Relaxed surfaces of MgBeSe2 (Pna21)

Miller indices refer to the conventional cell with roughly a = 6.7 Å, b = 8.0 Å, c = 6.4 Å. A slab's termination, or an adsorbate's site, needn't be the most stable one. Unless it was free, the lattice is the bulk crystal's, which may come from another functional.

A (010) slab (8 Be, 8 Mg and 16 Se atoms), relaxed in r2SCAN:
32
Lattice="6.3992 0 0 0 6.7312 0 0 0 28.5675" pbc="T T F"
Se 5.801 6.085 7.067
Se 2.185 3.646 7.404
Mg 3.412 5.792 7.741
Be 0.168 4.248 7.823
Mg 6.358 0.601 9.215
Se 5.392 2.976 9.152
Be 3.099 2.884 9.273
Se 2.523 0.691 9.503
Se 2.495 4.065 11.128
Be 3.162 6.239 11.317
Mg 6.32 3.962 11.356
Se 5.418 6.353 11.441
Se 2.207 0.384 13.136
Be 6.356 0.486 13.283
Mg 3.135 2.759 13.256
Se 5.7 2.651 13.48
Se 5.7 6.016 15.088
Be 6.356 3.852 15.284
Mg 3.135 6.124 15.311
Se 2.207 3.75 15.432
Se 5.418 2.987 17.127
Mg 6.32 0.596 17.212
Be 3.162 2.873 17.25
Se 2.495 0.699 17.439
Se 2.523 4.056 19.064
Be 3.099 6.249 19.294
Mg 6.358 3.966 19.353
Se 5.392 6.342 19.415
Be 0.168 0.882 20.744
Mg 3.412 2.426 20.826
Se 2.185 0.28 21.163
Se 5.801 2.719 21.501

A (110) slab (8 Be, 8 Mg and 16 Se atoms), relaxed in r2SCAN with the first 14 atoms held:
32
Lattice="6.3992 0 0 0 10.4115 0 0 0 24.0274" pbc="T T F"
Se 5.737 5.185 10.214
Mg 3.168 5.4 10.157
Mg 6.368 0.976 11.079
Se 2.537 0.885 11.283
Be 3.19 9.144 11.536
Se 5.439 9.086 11.732
Se 2.24 4.379 12.321
Be 6.389 4.582 12.295
Be 3.19 2.413 12.828
Se 5.439 2.617 12.803
Se 2.24 8.321 13.391
Be 6.389 8.263 13.588
Se 5.737 6.111 13.84
Mg 3.168 6.02 14.044
Se 2.261 0.077 7.127
Se 5.442 8.663 7.577
Be 0.219 0.03 7.745
Be 3.384 8.98 8.11
Se 2.271 4.083 8.183
Se 5.723 1.802 8.705
Mg 3.087 1.782 8.837
Be 0.356 3.727 8.932
Mg 6.332 7.681 9.747
Se 2.531 7.883 9.8
Se 2.523 1.834 14.926
Mg 3.48 9.888 14.911
Mg 6.31 1.501 15.045
Se 5.849 9.427 15.426
Mg 0.22 4.938 15.941
Be 3.521 3.396 16.155
Se 2.642 5.326 16.436
Se 5.449 2.98 16.934

A (100) slab (8 Be, 8 Mg and 16 Se atoms), relaxed in r2SCAN:
32
Lattice="6.3992 0 0 0 7.943 0 0 0 25.8184" pbc="T T F"
Se 5.859 5.11 7.062
Se 5.442 0.809 7.331
Mg 3.479 4.997 7.662
Be 3.439 0.935 7.931
Se 2.217 7.116 8.235
Be 6.278 6.917 8.282
Mg 6.294 2.973 8.369
Se 2.503 2.802 8.572
Se 5.681 6.788 10.51
Mg 3.111 6.989 10.671
Be 3.156 2.99 10.764
Se 5.398 3.154 10.809
Se 2.183 4.809 11.625
Be 6.323 4.985 11.701
Mg 6.302 0.977 11.807
Se 2.476 1.186 11.941
Se 5.676 5.157 13.877
Mg 3.102 4.949 14.011
Be 3.123 1.013 14.118
Se 5.382 0.838 14.193
Se 2.198 7.126 15.009
Mg 6.311 3.018 15.148
Be 6.355 6.961 15.054
Se 2.482 2.816 15.308
Se 5.703 6.773 17.246
Mg 3.094 6.944 17.449
Be 3.078 2.946 17.536
Se 5.417 3.144 17.583
Be 0.239 4.906 17.887
Mg 0.279 1.025 18.156
Se 2.242 4.78 18.487
Se 2.659 1.139 18.757

A (210) slab (16 Be, 16 Mg and 32 Se atoms), relaxed in r2SCAN with the first 23 atoms held:
64
Lattice="6.3992 0 0 0 17.2532 0 0 0 26.4566" pbc="T T F"
Se 2.24 2.014 11.127
Mg 3.168 16.876 11.066
Be 6.389 1.9 11.297
Be 3.19 6.481 11.93
Se 5.439 6.683 11.966
Se 2.24 8.509 12.031
Be 6.389 8.711 12.067
Be 3.19 13.292 12.7
Se 5.439 13.178 12.87
Mg 6.368 15.569 12.931
Se 2.537 15.422 13.099
Se 5.737 2.592 13.358
Mg 3.168 2.814 13.368
Mg 6.368 5.064 13.727
Se 2.537 5.287 13.738
Se 5.737 9.71 13.997
Mg 3.168 9.563 14.164
Se 2.24 11.954 14.226
Be 6.389 11.84 14.396
Be 3.19 16.421 15.029
Se 2.24 1.195 15.129
Se 5.439 16.623 15.065
Be 6.389 1.397 15.166
Se 5.876 17.151 7.037
Se 2.65 2.78 7.448
Mg 3.513 0.419 7.573
Se 5.818 7.026 7.739
Mg 0.313 2.062 7.918
Se 2.224 9.374 7.952
Mg 3.39 7.199 8.315
Be 0.279 8.79 8.601
Se 5.465 13.939 8.708
Se 2.268 15.836 8.868
Be 6.328 15.981 8.875
Be 3.454 14.079 9.299
Be 3.184 3.325 9.531
Se 5.45 3.244 9.766
Mg 6.37 5.647 9.797
Se 2.545 5.466 10.002
Mg 3.13 10.125 10.19
Se 5.736 9.923 10.257
Mg 6.333 12.451 10.553
Se 2.536 12.621 10.641
Se 5.742 17.012 10.879
Be 3.16 5.915 15.849
Se 5.435 5.86 15.986
Mg 6.346 8.266 16.108
Se 2.536 8.105 16.184
Se 5.718 12.538 16.438
Mg 3.12 12.713 16.54
Se 2.533 15.229 16.845
Mg 6.329 15.007 16.898
Be 0.238 4.368 16.972
Se 5.725 2.398 17.103
Mg 3.105 2.347 17.297
Se 2.25 4.725 17.467
Be 3.377 9.491 17.654
Be 0.158 11.012 17.759
Se 5.428 9.282 18.252
Se 2.22 11.158 18.342
Be 3.501 16.372 18.481
Mg 0.249 0.653 18.768
Se 5.437 15.767 19.137
Se 2.659 0.886 19.338

A (320) slab (24 Be, 24 Mg and 48 Se atoms), relaxed in r2SCAN:
96
Lattice="6.3992 0 0 0 27.3688 0 0 0 24.5551" pbc="T T F"
Se 5.758 24.493 7.127
Se 2.163 26.848 7.059
Se 2.176 6.026 7.229
Se 5.811 17.355 7.235
Se 5.364 4.169 7.339
Se 2.595 20.274 7.314
Se 5.388 10.62 7.476
Se 2.613 13.1 7.475
Mg 3.445 17.941 7.73
Mg 3.333 24.739 7.695
Mg 0.149 12.797 7.802
Be 0.224 26.341 7.786
Be 3.309 4.369 7.934
Be 0.13 5.891 7.863
Mg 0.263 19.606 7.876
Be 3.374 11.156 7.95
Se 2.197 9.721 9.089
Mg 3.075 0.501 9.184
Mg 3.109 7.316 9.21
Se 5.702 7.423 9.19
Be 6.32 9.626 9.222
Se 2.238 16.274 9.239
Be 6.363 16.471 9.194
Se 5.674 0.279 9.305
Mg 6.282 2.805 9.276
Be 3.173 14.217 9.325
Be 3.129 21.037 9.329
Mg 6.316 23.368 9.33
Se 2.473 3.005 9.426
Se 5.439 14.419 9.402
Se 5.394 20.979 9.585
Se 2.488 23.212 9.576
Se 2.185 19.891 11.048
Se 5.684 17.664 11.062
Se 5.686 10.533 11.235
Se 2.19 26.476 11.193
Mg 3.11 10.738 11.276
Se 2.498 13.256 11.305
Mg 3.111 17.504 11.308
Be 6.328 19.831 11.279
Be 6.334 26.686 11.272
Be 3.146 3.939 11.397
Mg 6.327 6.207 11.389
Mg 6.319 13.038 11.395
Be 3.133 24.441 11.381
Se 5.385 24.651 11.361
Se 5.401 3.812 11.484
Se 2.509 6.115 11.471
Se 5.709 0.507 13.084
Se 2.202 2.81 13.071
Mg 3.128 0.415 13.166
Be 6.346 2.683 13.158
Se 2.185 9.339 13.194
Be 6.333 9.55 13.174
Mg 6.311 16.487 13.247
Mg 3.119 20.953 13.16
Be 3.135 7.304 13.283
Be 3.129 14.16 13.276
Se 5.698 20.735 13.25
Mg 6.31 23.253 13.279
Se 2.487 23.458 13.32
Se 5.389 7.515 13.363
Se 5.385 14.1 13.508
Se 2.484 16.327 13.493
Se 5.688 10.779 14.98
Se 2.195 13.012 14.971
Se 5.673 3.617 15.129
Mg 3.116 10.623 15.225
Be 6.328 12.954 15.226
Se 2.239 19.572 15.153
Be 6.372 19.774 15.23
Mg 3.082 3.817 15.28
Se 2.475 6.343 15.25
Se 5.438 17.717 15.316
Be 3.121 24.365 15.333
Mg 6.309 26.674 15.345
Mg 6.275 6.121 15.371
Be 3.163 17.519 15.361
Se 2.502 26.568 15.365
Se 5.396 24.269 15.466
Be 0.109 2.253 16.621
Be 0.174 22.835 16.605
Be 3.329 0.731 16.692
Mg 3.463 14.385 16.679
Be 3.424 7.65 16.769
Mg 0.245 16.049 16.825
Mg 3.348 21.194 16.753
Mg 0.133 9.252 16.86
Se 5.812 20.891 17.08
Se 2.188 23.371 17.079
Se 2.165 2.453 17.216
Se 5.795 13.717 17.241
Se 5.376 0.596 17.326
Se 2.612 16.636 17.32
Se 2.559 9.498 17.428
Se 5.362 7.142 17.496

A (120) slab (12 Be, 12 Mg and 24 Se atoms), relaxed in r2SCAN:
48
Lattice="6.3992 0 0 0 15.631 0 0 0 22.7634" pbc="T T F"
Se 2.212 15.526 7.02
Se 2.599 4.11 7.183
Se 2.216 11.428 7.329
Se 2.625 7.811 7.463
Mg 0.193 7.855 7.822
Mg 0.268 3.868 7.919
Be 0.329 15.485 7.909
Be 0.229 11.672 7.953
Mg 3.083 1.877 8.33
Mg 3.049 13.567 8.402
Se 5.688 13.606 8.36
Be 3.076 5.869 8.465
Be 3.046 9.743 8.502
Se 5.384 9.968 8.467
Se 5.678 1.639 8.642
Se 5.374 5.851 8.764
Se 2.16 5.714 10.559
Se 2.454 9.891 10.723
Se 2.197 1.628 10.792
Be 6.342 1.808 10.84
Be 6.316 5.714 10.821
Mg 6.28 9.711 10.902
Mg 6.308 13.652 10.904
Se 2.491 13.629 10.982
Se 5.69 3.763 11.782
Mg 3.108 3.741 11.86
Mg 3.081 7.681 11.861
Be 3.117 11.678 11.942
Be 3.143 15.584 11.923
Se 5.397 0.133 11.971
Se 5.654 7.501 12.04
Se 5.36 11.678 12.205
Se 2.175 11.541 14
Se 2.478 0.122 14.121
Se 2.185 7.424 14.297
Be 6.246 7.649 14.261
Be 6.276 11.523 14.299
Se 2.489 3.786 14.403
Mg 6.248 3.825 14.362
Mg 6.283 15.515 14.433
Be 3.429 5.72 14.81
Mg 3.467 13.524 14.844
Be 3.529 1.907 14.855
Mg 3.393 9.537 14.942
Se 5.825 9.581 15.3
Se 5.415 5.964 15.434
Se 5.798 13.282 15.581
Se 5.411 1.866 15.744

A (110) slab (16 Be, 16 Mg and 32 Se atoms), relaxed in r2SCAN:
64
Lattice="6.3992 0 0 0 20.8231 0 0 0 25.1232" pbc="T T F"
Se 2.203 0.034 7.11
Se 5.382 19.047 7.561
Be 0.17 20.817 7.76
Se 2.202 4.038 8.114
Se 2.162 14.366 8.145
Be 3.328 19.364 8.114
Se 5.765 12.061 8.673
Se 5.686 1.747 8.763
Mg 3.048 1.757 8.792
Be 0.321 3.67 8.933
Be 0.227 14 8.962
Mg 3.333 12.405 9.153
Se 2.589 7.927 9.655
Mg 6.289 18.038 9.71
Se 2.478 18.279 9.814
Mg 3.076 5.433 10.036
Mg 3.081 15.772 10.032
Se 5.675 5.126 10.205
Mg 0.235 7.481 10.248
Se 5.675 15.565 10.214
Mg 6.313 11.388 11.059
Se 2.507 0.9 11.236
Mg 6.322 0.935 11.17
Se 2.493 11.271 11.295
Be 3.12 9.055 11.47
Be 3.139 19.572 11.571
Se 5.385 9.08 11.72
Se 5.393 19.436 11.69
Se 2.205 4.404 12.281
Be 6.351 4.565 12.326
Se 2.194 14.801 12.272
Be 6.328 14.989 12.334
Be 3.128 2.418 12.79
Be 3.151 12.842 12.797
Se 5.404 13.004 12.842
Se 5.393 2.606 12.852
Se 2.186 8.327 13.404
Se 2.194 18.794 13.433
Be 6.339 18.659 13.552
Be 6.319 8.352 13.653
Se 5.693 6.136 13.828
Se 5.706 16.507 13.888
Mg 3.122 16.473 13.953
Mg 3.113 6.019 14.064
Se 2.476 1.843 14.909
Mg 3.435 9.927 14.875
Se 2.476 12.281 14.918
Mg 6.281 1.636 15.091
Mg 6.276 11.974 15.087
Se 5.678 19.951 15.31
Mg 3.089 20.193 15.414
Se 5.788 9.48 15.468
Mg 0.133 5.002 15.97
Be 3.427 3.407 16.161
Be 3.521 13.737 16.19
Mg 6.247 15.65 16.331
Se 2.486 15.66 16.361
Se 2.565 5.346 16.451
Se 5.362 3.042 16.979
Se 5.402 13.369 17.009
Be 0.128 18.867 17.009
Be 3.369 17.413 17.363
Se 2.183 19.183 17.563
Se 5.403 17.373 18.013

A (210) slab (32 Be, 32 Mg and 64 Se atoms), relaxed in r2SCAN:
128
Lattice="6.3992 0 0 0 34.5064 0 0 0 27.0958" pbc="T T F"
Se 5.828 34.419 7.063
Se 2.598 2.787 7.485
Mg 3.465 0.429 7.611
Se 5.76 6.989 7.748
Se 5.828 24.267 7.723
Se 2.164 9.339 7.937
Se 2.209 26.64 7.934
Mg 0.262 2.07 7.958
Mg 3.333 7.171 8.331
Mg 3.422 24.5 8.313
Be 0.226 8.753 8.605
Be 0.272 26.03 8.589
Se 5.37 13.97 8.734
Se 5.413 31.205 8.693
Se 2.182 15.827 8.828
Se 2.22 33.105 8.912
Be 6.28 33.243 8.893
Be 3.313 14.101 9.345
Be 3.412 31.348 9.322
Be 0.134 15.625 9.441
Be 3.128 3.322 9.569
Se 5.409 20.401 9.592
Mg 6.28 22.778 9.744
Se 5.392 3.23 9.815
Mg 6.315 5.631 9.816
Se 2.488 5.457 10.042
Se 2.495 22.754 9.974
Be 3.403 20.778 10.109
Mg 3.079 10.117 10.162
Se 5.709 27.179 10.224
Mg 3.111 27.42 10.161
Se 5.677 9.886 10.259
Mg 6.287 12.398 10.508
Mg 6.312 29.703 10.504
Se 2.478 12.58 10.677
Se 2.502 29.889 10.669
Mg 3.12 16.881 10.942
Se 5.709 17.009 10.923
Se 5.683 34.255 10.909
Se 2.2 19.283 11.093
Mg 3.106 34.141 11.126
Se 2.181 2.015 11.168
Be 6.323 19.205 11.207
Be 6.323 1.883 11.352
Be 3.156 23.778 11.918
Se 5.409 23.937 11.907
Be 3.133 6.476 11.969
Se 5.385 6.685 11.974
Se 2.192 8.518 12.009
Se 2.211 25.808 11.993
Be 6.35 25.971 12.042
Be 6.337 8.716 12.109
Be 3.151 13.284 12.74
Se 5.406 13.153 12.815
Se 5.417 30.415 12.82
Be 3.168 30.538 12.752
Mg 6.32 32.808 12.946
Mg 6.329 15.548 12.973
Se 2.512 15.438 13.053
Se 2.496 32.667 13.133
Se 5.684 19.844 13.308
Se 5.684 2.58 13.404
Mg 3.107 2.816 13.416
Mg 3.113 20.051 13.379
Mg 6.313 5.08 13.717
Mg 6.307 22.316 13.679
Se 2.484 22.551 13.692
Se 2.484 5.288 13.788
Se 5.711 9.694 14.043
Se 5.696 26.971 13.962
Mg 3.13 9.584 14.123
Mg 3.121 26.83 14.15
Se 2.207 11.978 14.281
Be 6.367 29.1 14.344
Se 2.217 29.223 14.276
Be 6.35 11.847 14.356
Be 3.137 16.416 14.987
Se 5.391 16.613 15.086
Se 2.185 18.447 15.121
Be 6.333 18.655 15.127
Be 3.15 33.667 15.054
Se 5.411 33.83 15.103
Se 2.209 1.194 15.189
Be 6.355 1.353 15.178
Be 3.123 23.249 15.744
Be 3.123 5.927 15.888
Se 5.38 23.117 15.927
Se 5.4 5.849 16.003
Mg 6.306 25.497 15.97
Se 2.51 8.123 16.173
Mg 6.319 8.251 16.154
Se 2.483 25.383 16.186
Se 5.678 12.552 16.419
Se 5.702 29.749 16.426
Mg 3.087 12.734 16.587
Mg 3.113 29.935 16.592
Se 2.478 15.246 16.837
Mg 6.279 15.015 16.934
Mg 6.31 32.218 16.935
Se 2.509 32.459 16.872
Be 0.203 4.353 16.987
Se 5.694 2.378 17.122
Se 5.688 19.675 17.054
Mg 3.116 19.501 17.28
Se 2.192 21.901 17.281
Mg 3.08 2.353 17.352
Se 2.209 4.73 17.503
Be 6.328 21.81 17.527
Be 3.334 9.506 17.655
Be 0.114 11.031 17.751
Be 0.213 28.29 17.773
Be 3.08 26.395 18.203
Se 5.42 26.533 18.184
Se 5.382 9.305 18.268
Se 2.17 11.162 18.362
Se 2.214 28.433 18.403
Be 3.426 16.378 18.491
Be 3.471 33.608 18.507
Mg 0.222 0.631 18.782
Mg 0.133 17.961 18.765
Mg 3.462 23.061 19.138
Se 5.364 15.793 19.158
Se 5.408 32.998 19.162
Se 2.561 18.143 19.348
Se 2.628 0.865 19.373
Mg 0.266 24.702 19.485
Se 5.798 22.344 19.611
Se 2.628 25.219 20.033
